Relaxed crystal structures

TbRu2Si2 (I4/mmm), relaxed in r2SCAN:
{"group": "I4/mmm", "cell": {"a": 4.17, "c": 9.518}, "sites": [["Tb", "2a", 0, 0, 0], ["Ru", "4d", 0, 0.5, 0.25], ["Si", "4e", 0, 0, 0.367]]}

Tb2Mg2Ru (I4/mmm), relaxed in r2SCAN:
{"group": "I4/mmm", "cell": {"a": 3.411, "c": 20.487}, "sites": [["Ru", "2a", 0, 0, 0], ["Tb", "4e", 0, 0, 0.4194], ["Mg", "4e", 0, 0, 0.2034]]}

Tb2Mg3Ru (P4/mmm), relaxed in r2SCAN:
{"group": "P4/mmm", "cell": {"a": 3.385, "c": 12.406}, "sites": [["Ru", "1a", 0, 0, 0], ["Tb", "2h", 0.5, 0.5, 0.1341], ["Mg", "2g", 0, 0, 0.3404], ["Mg", "1d", 0.5, 0.5, 0.5]]}

TbRuAl4Ge2 (R-3m), relaxed in r2SCAN:
{"group": "R-3m", "cell": {"a": 4.06, "c": 32.012}, "sites": [["Ru", "3a", 0, 0, 0], ["Tb", "3b", 0, 0, 0.5], ["Al", "6c", 0, 0, 0.3053], ["Al", "6c", 0, 0, 0.0795], ["Ge", "6c", 0, 0, 0.2214]]}

Tb2Mg7Ru (P4/mmm), relaxed in r2SCAN:
{"group": "P4/mmm", "cell": {"a": 3.448, "c": 19.245}, "sites": [["Ru", "1a", 0, 0, 0], ["Tb", "2h", 0.5, 0.5, 0.0853], ["Mg", "2g", 0, 0, 0.2119], ["Mg", "2h", 0.5, 0.5, 0.3072], ["Mg", "2g", 0, 0, 0.4034], ["Mg", "1d", 0.5, 0.5, 0.5]]}

Tb2Mg7Ru (P4/mmm), relaxed in PBEsol:
{"group": "P4/mmm", "cell": {"a": 3.34, "c": 20.575}, "sites": [["Ru", "1a", 0, 0, 0], ["Tb", "2h", 0.5, 0.5, 0.0805], ["Mg", "2g", 0, 0, 0.2038], ["Mg", "2h", 0.5, 0.5, 0.3023], ["Mg", "2g", 0, 0, 0.4011], ["Mg", "1d", 0.5, 0.5, 0.5]]}

Tb3MgRu2 (P4/mmm), relaxed in r2SCAN:
{"group": "P4/mmm", "cell": {"a": 3.414, "c": 11.633}, "sites": [["Tb", "1c", 0.5, 0.5, 0], ["Ru", "2g", 0, 0, 0.1522], ["Tb", "2h", 0.5, 0.5, 0.2878], ["Mg", "1b", 0, 0, 0.5]]}

TbMg6Ru (P4/mmm), relaxed in r2SCAN:
{"group": "P4/mmm", "cell": {"a": 3.393, "c": 30.038}, "sites": [["Ru", "1a", 0, 0, 0], ["Tb", "2h", 0.5, 0.5, 0.0553], ["Mg", "2g", 0, 0, 0.1384], ["Mg", "2h", 0.5, 0.5, 0.2022], ["Mg", "2g", 0, 0, 0.2668], ["Mg", "2h", 0.5, 0.5, 0.332], ["Mg", "2g", 0, 0, 0.3981], ["Mg", "2h", 0.5, 0.5, 0.4566], ["Ru", "1b", 0, 0, 0.5]]}

TbMg6Ru (P4mm), relaxed in r2SCAN:
{"group": "P4mm", "cell": {"a": 3.409, "c": 29.828}, "sites": [["Ru", "1a", 0, 0, 0], ["Tb", "1b", 0.5, 0.5, 0.0586], ["Ru", "1a", 0, 0, 0.116], ["Mg", "1b", 0.5, 0.5, 0.1582], ["Mg", "1a", 0, 0, 0.2177], ["Mg", "1b", 0.5, 0.5, 0.2837], ["Mg", "1a", 0, 0, 0.3483], ["Mg", "1b", 0.5, 0.5, 0.4129], ["Mg", "1a", 0, 0, 0.4774], ["Mg", "1b", 0.5, 0.5, 0.5419], ["Mg", "1a", 0, 0, 0.6068], ["Mg", "1b", 0.5, 0.5, 0.6718], ["Mg", "1a", 0, 0, 0.737], ["Mg", "1b", 0.5, 0.5, 0.8013], ["Mg", "1a", 0, 0, 0.8648], ["Tb", "1b", 0.5, 0.5, 0.947]]}

TbMg2Ru (P4mm), relaxed in r2SCAN:
{"group": "P4mm", "cell": {"a": 3.407, "c": 14.397}, "sites": [["Ru", "1a", 0, 0, 0], ["Tb", "1b", 0.5, 0.5, 0.1216], ["Ru", "1a", 0, 0, 0.2398], ["Mg", "1b", 0.5, 0.5, 0.3283], ["Mg", "1a", 0, 0, 0.4526], ["Mg", "1b", 0.5, 0.5, 0.5882], ["Mg", "1a", 0, 0, 0.72], ["Tb", "1b", 0.5, 0.5, 0.8898]]}

Tb3Mg11Ru2 (P4/mmm), relaxed in r2SCAN:
{"group": "P4/mmm", "cell": {"a": 3.368, "c": 31.965}, "sites": [["Tb", "1c", 0.5, 0.5, 0], ["Ru", "2g", 0, 0, 0.0555], ["Tb", "2h", 0.5, 0.5, 0.106], ["Mg", "2g", 0, 0, 0.1858], ["Mg", "2h", 0.5, 0.5, 0.2481], ["Mg", "2g", 0, 0, 0.3102], ["Mg", "2h", 0.5, 0.5, 0.3732], ["Mg", "2g", 0, 0, 0.4365], ["Mg", "1d", 0.5, 0.5, 0.5]]}

Tb3Mg11Ru2 (P4/mmm), relaxed in r2SCAN:
{"group": "P4/mmm", "cell": {"a": 7.046, "c": 6.997}, "sites": [["Ru", "1a", 0, 0, 0], ["Ru", "1b", 0, 0, 0.5], ["Tb", "1c", 0.5, 0.5, 0], ["Tb", "2e", 0, 0.5, 0.5], ["Mg", "1d", 0.5, 0.5, 0.5], ["Mg", "2f", 0, 0.5, 0], ["Mg", "8r", 0.2136, 0.2136, 0.2383]]}

Tb3Mg11Ru2 (P-3m1), relaxed in r2SCAN:
{"group": "P-3m1", "cell": {"a": 3.318, "c": 38.902}, "sites": [["Tb", "1a", 0, 0, 0], ["Ru", "2d", "1/3", "2/3", 0.0543], ["Tb", "2d", "1/3", "2/3", 0.8952], ["Mg", "2d", "1/3", "2/3", 0.1788], ["Mg", "2c", 0, 0, 0.2439], ["Mg", "2d", "1/3", "2/3", 0.3082], ["Mg", "2c", 0, 0, 0.3723], ["Mg", "2d", "1/3", "2/3", 0.436], ["Mg", "1b", 0, 0, 0.5]]}
